Relaxed crystal structures

Zr2O (P312), relaxed in PBEsol:
{"group": "P312", "cell": {"a": 5.595, "c": 10.348}, "sites": [["Zr", "6l", 0.01, 0.3343, 0.8717], ["Zr", "6l", 0.3336, 0.0002, 0.3747], ["O", "1a", 0, 0, 0], ["O", "1b", 0, 0, 0.5], ["O", "1c", "1/3", "2/3", 0], ["O", "1f", "2/3", "1/3", 0.5], ["O", "2h", "1/3", "2/3", 0.2577]]}
